Relaxed surfaces of NiGeTeO6 (P42nm)

Miller indices refer to the conventional cell with roughly a = 4.5 Å, c = 9.0 Å. A slab's termination, or an adsorbate's site, needn't be the most stable one. Unless it was free, the lattice is the bulk crystal's, which may come from another functional.

A (104) slab (12 Ge, 12 Ni, 72 O and 12 Te atoms, net moment 0.2 μB), relaxed in r2SCAN+rVV10+U with the first 42 atoms held:
108
Lattice="4.5342 0 0 0 20.2095 0 0 0 27.1102" pbc="T T F"
O 3.686 6.65 11.382
Ge 2.267 13.307 11.43
O 0.899 19.957 11.578
O 1.347 2.355 11.792
O 3.166 9.432 11.785
Ni 0 16.007 11.783
O 3.614 12.077 11.979
O 0.848 5.128 12.13
Te 2.267 18.698 12.117
Ge 0 1.168 12.43
O 3.115 14.72 12.382
O 1.368 7.817 12.578
Ni 2.267 3.868 12.783
O 0.921 10.425 12.792
O 3.635 17.502 12.785
O 3.188 20.147 12.98
Te 0 6.558 13.117
O 1.419 13.198 13.131
O 3.686 2.581 13.383
Ge 2.267 9.238 13.43
O 0.899 15.888 13.578
O 3.166 5.362 13.785
Ni 0 11.938 13.783
O 1.347 18.495 13.792
O 3.614 8.008 13.98
O 0.848 1.059 14.131
Te 2.267 14.628 14.118
O 3.115 10.651 14.383
Ge 0 17.308 14.43
O 1.368 3.748 14.579
O 0.921 6.355 14.792
O 3.635 13.432 14.785
Ni 2.267 20.008 14.783
O 3.188 16.078 14.98
Te 0 2.489 15.118
O 1.419 9.129 15.131
Ge 2.267 5.169 15.43
O 3.686 18.721 15.383
O 0.899 11.818 15.579
O 3.166 1.293 15.785
Ni 0 7.869 15.783
O 1.347 14.426 15.792
O 1.541 5.208 7.113
O 0.798 7.782 7.539
O 1.113 10.481 7.682
Ni 0.019 3.986 7.911
O 0.604 13.312 8.023
Te 2.107 6.576 8.204
O 3.178 2.771 8.408
Ge 0.178 9.265 8.475
O 1.414 15.851 8.559
Ni 2.007 11.853 8.7
O 1.049 18.532 8.745
O 3.678 5.543 8.767
O 3.105 8.188 8.776
O 1.289 1.194 9.141
Te 0.067 14.626 9.163
O 3.601 10.678 9.407
Ge 2.049 17.31 9.499
O 0.951 3.898 9.593
O 3.07 13.515 9.726
Ni 0.219 19.939 9.723
O 3.643 16.221 9.796
O 1.341 6.454 9.898
Te 2.299 2.482 10.039
O 0.839 9.164 10.198
O 3.15 18.718 10.38
Ge 4.495 5.176 10.488
O 1.33 11.897 10.56
O 3.629 1.254 10.761
Ni 2.305 7.955 10.793
O 0.869 14.472 10.862
O 3.187 3.975 10.996
Te 4.5 10.63 11.112
O 1.416 17.21 11.21
O 3.577 3.946 15.991
Te 2.245 10.568 16.112
O 0.889 17.257 16.128
O 3.1 6.619 16.319
Ge 0.011 13.227 16.478
O 1.381 19.956 16.642
O 3.648 9.361 16.698
Ni 2.257 15.917 16.72
O 0.845 2.312 16.838
O 3.181 11.984 16.984
O 1.34 5.114 17.144
Te 0.023 18.691 17.171
Ge 2.401 1.155 17.404
O 3.633 14.613 17.393
O 3.229 17.382 17.678
O 0.778 7.668 17.756
O 1.405 10.285 17.813
Ni 4.199 3.723 17.874
O 3.595 20.048 18.047
Te 2.361 6.518 18.064
O 0.786 13.032 18.172
Ge 4.366 9.238 18.366
O 1.263 15.738 18.422
O 2.881 2.387 18.505
O 3.436 5.269 18.892
Ni 2.462 11.749 18.852
O 0.992 18.402 18.886
O 3.065 7.991 19.005
Ge 2.186 17.098 19.124
Te 4.343 14.457 19.197
O 3.865 10.466 19.456
O 2.947 13.341 19.815
O 3.31 16.285 20.157

A (214) slab (16 Ge, 16 Ni, 96 O and 16 Te atoms), relaxed in r2SCAN+rVV10+U with the first 51 atoms held:
144
Lattice="10.1388 0 0 -4.0555 12.0526 0 0 0 26.5599" pbc="T T F"
O 3.653 6.217 11.19
Te 7.097 6.4 11.284
Ge 0 4.636 11.518
O 0.402 6.477 11.475
O 2.151 8.631 11.483
O 7.918 0.591 11.63
O -0.379 2.777 11.672
Ni 3.042 2.838 11.783
O 6.462 2.943 11.855
O 8.332 5.078 11.93
Te 6.083 1.056 12.034
O -0.124 9.142 12.044
O 1.616 11.232 12.071
Ge 5.069 11.344 12.268
O -1.616 11.53 12.399
O 4.248 1.415 12.535
O 5.862 5.632 12.54
Ni -2.028 9.547 12.533
O -2.43 7.582 12.69
Te 1.014 7.765 12.784
Ge 4.056 6 13.018
O 4.458 7.841 12.975
O 6.207 9.996 12.983
O 1.835 1.956 13.13
O 3.676 4.141 13.172
Ni 7.097 4.203 13.283
O 0.379 4.308 13.355
O 2.249 6.442 13.43
Te 0 2.421 13.534
O 3.932 10.506 13.544
O 9.727 0.544 13.571
Ge 3.042 0.656 13.768
O 6.495 0.842 13.899
O 8.304 2.779 14.034
O -0.221 6.996 14.039
Ni 2.028 10.911 14.033
O 1.626 8.947 14.189
Te 5.069 9.129 14.284
Ge -2.028 7.365 14.518
O -1.626 9.206 14.474
O 0.124 11.36 14.483
O 5.891 3.321 14.629
O 7.732 5.506 14.672
Ni 1.014 5.567 14.783
O 4.435 5.672 14.854
O 6.305 7.807 14.93
Te 4.056 3.785 15.034
O -2.151 11.871 15.043
O 3.644 1.909 15.071
Ge 7.097 2.021 15.268
O 0.412 2.206 15.398
O 2.055 8.392 7.036
O 0.313 10.648 7.067
O -0.318 7.163 7.468
Ni -2.939 10.761 7.537
O 7.767 5.071 7.566
Te 0.097 8.934 7.619
O 3.508 1.448 7.836
O 6.333 7.323 7.853
O -1.869 9.258 7.924
Ni 6.082 5.508 8.12
Ge 2.935 7.384 8.145
O 5.651 3.691 8.235
Te -1.084 3.847 8.18
O 4.095 5.985 8.359
O 5.78 9.861 8.444
O 2.36 3.839 8.464
O 8.474 0.149 8.6
Ni 4.742 0.26 8.682
Ge 2.108 2.021 8.686
O 0.317 2.2 8.735
O -2.472 12.03 8.74
Ge 7.003 8.374 9.09
O 3.716 8.6 9.15
O 1.859 6.42 9.175
Te 4.079 10.517 9.171
O 7.946 2.838 9.395
O 0.502 8.776 9.448
O 2.193 10.792 9.427
Ni -0.054 6.809 9.544
O -0.404 4.86 9.68
Te 3.042 4.971 9.793
Ge 6.093 3.259 9.913
O 6.473 5.138 10.016
O -1.909 7.249 9.967
O 5.687 1.4 10.109
O -0.206 11.238 10.085
Ni 9.187 1.477 10.171
O 2.401 1.509 10.441
O 4.264 3.691 10.46
O -2.484 9.819 10.519
O 5.951 7.776 10.565
Te -2.066 11.67 10.554
Ge 1.011 10.011 10.8
O 0.147 0.021 11.009
O 4.464 10.152 10.954
O 1.796 4.258 11.055
Ni 4.072 8.172 11.09
Ni -0.005 0.257 15.545
O 2.22 4.123 15.547
O 3.878 8.394 15.565
O 5.71 10.351 15.62
Te -1.018 10.476 15.767
O 8.233 0.702 15.995
O 2.462 10.606 16.019
O -0.165 4.708 16.127
O 1.721 6.862 16.072
Ge 2.084 8.788 16.067
O -1.593 7.067 16.403
O 0.27 9.177 16.439
O 5.939 1.189 16.528
O 7.589 3.32 16.54
Ni 5.166 7.199 16.549
Te 8.157 5.182 16.558
Ge 0.978 3.398 16.838
O 4.424 3.581 16.91
O 6.287 5.663 17.017
Ni 4.05 1.6 17.082
O -2.169 9.721 17.078
O -0.368 11.712 17.057
Ge 5.965 10.058 17.403
Te 3.062 11.913 17.391
O -3.585 11.861 17.511
O 2.124 2.037 17.579
O 2.548 8.343 17.826
Te 1.981 6.504 17.908
Ni -0.814 8.355 17.891
O 5.864 8.442 17.916
O -0.198 2.593 18.017
O 4.337 10.682 18.012
O 1.749 4.647 18.087
Ge 5.189 4.716 18.063
O 3.993 6.111 18.097
O 8.447 4.858 18.369
Ni 7.803 3.04 18.486
O 1.815 11.206 18.65
O 7.654 1.214 18.682
O 0.371 6.94 18.679
Te 0.979 1.098 18.828
Ge 0.013 11.471 18.804
O 4.405 1.228 18.996
O 6.047 3.734 19.151
O -0.283 9.719 19.231
O -1.621 11.916 19.481

A (210) slab (12 Ge, 12 Ni, 72 O and 12 Te atoms), relaxed in r2SCAN+rVV10+U with the first 48 atoms held:
108
Lattice="8.915 0 0 0 10.1388 0 0 0 27.0596" pbc="T T F"
O 1.566 5.681 11.214
O 7.365 5.672 11.186
O 4.435 5.704 11.283
Te 1.495 9.125 11.407
Ni 4.465 9.125 11.407
Ge 7.415 9.125 11.407
O 4.435 2.407 11.53
O 1.566 2.43 11.599
O 7.365 2.439 11.628
O 2.908 7.89 11.818
O 6.024 7.918 11.809
O 8.893 7.987 11.786
Ni 0.007 6.083 12.421
Ge 2.957 6.083 12.421
Te 5.952 6.083 12.421
O 6.024 4.248 13.032
O 2.908 4.277 13.023
O 8.893 4.179 13.055
O 1.566 9.737 13.242
O 7.365 9.727 13.213
O 4.435 9.76 13.311
Te 1.495 3.042 13.435
Ni 4.465 3.042 13.435
Ge 7.415 3.042 13.435
O 1.566 6.485 13.627
O 4.435 6.462 13.558
O 7.365 6.495 13.656
O 2.908 1.807 13.846
O 6.024 1.835 13.837
O 8.893 1.904 13.814
Ni 0.007 0 14.448
Ge 2.957 0 14.448
Te 5.952 0 14.448
O 8.893 8.235 15.083
O 2.908 8.332 15.051
O 6.024 8.304 15.06
O 7.365 3.644 15.241
O 1.566 3.653 15.27
O 4.435 3.676 15.339
Te 1.495 7.097 15.462
Ni 4.465 7.097 15.462
Ge 7.415 7.097 15.462
O 4.435 0.379 15.586
O 1.566 0.402 15.655
O 7.365 0.412 15.684
O 8.893 5.96 15.841
O 2.908 5.862 15.874
O 6.024 5.891 15.864
O 4.495 7.84 7.124
O 7.32 8.209 7.088
O 1.673 8.151 7.178
Ge 2.991 7.989 8.26
Te 5.972 8.019 8.306
Ni 0.063 8.2 8.302
O 6.056 6.14 8.75
O 3.025 6.244 8.858
O 8.765 6.211 8.895
O 1.587 1.635 9.224
O 4.446 1.598 9.232
O 7.343 1.55 9.165
Ni 4.487 5.033 9.409
Te 1.482 5.078 9.38
O 4.458 8.536 9.442
Ge 7.411 5.075 9.512
O 6.045 3.871 9.603
O 1.59 8.515 9.599
O 7.342 8.523 9.599
O 2.948 3.795 9.673
O 8.82 3.898 9.707
Ni 0.018 1.981 10.324
Te 5.974 1.951 10.323
Ge 3.009 1.984 10.378
O 8.891 0.123 11.04
O 2.911 0.209 11.005
O 6.011 0.159 11.067
Ni 8.914 4.047 16.443
Ge 2.982 4.07 16.462
Te 5.949 4.078 16.49
O 8.778 2.168 17.142
O 2.983 2.291 17.113
O 6.034 2.259 17.22
O 1.591 7.698 17.285
O 7.368 7.721 17.257
Ge 7.397 0.95 17.381
O 4.483 7.758 17.381
Te 1.489 1.014 17.492
Ni 4.483 1.024 17.471
O 1.57 4.436 17.645
O 4.443 4.465 17.644
O 7.393 4.498 17.67
O 8.826 10.01 17.907
O 2.974 9.966 17.988
O 6.034 10.099 18.041
Ni 0.033 8.114 18.588
Ge 3.043 8.105 18.562
Te 6 8.115 18.646
O 6.044 6.267 19.194
O 8.898 6.209 19.333
O 2.865 6.33 19.268
Ge 7.391 4.918 19.468
Te 1.482 4.966 19.455
Ni 4.522 5.023 19.632
O 1.604 8.562 19.647
O 4.458 8.498 19.705
O 7.396 8.543 19.755
O 8.914 3.859 19.906
O 2.827 3.993 20.234
O 6.119 4.035 20.217
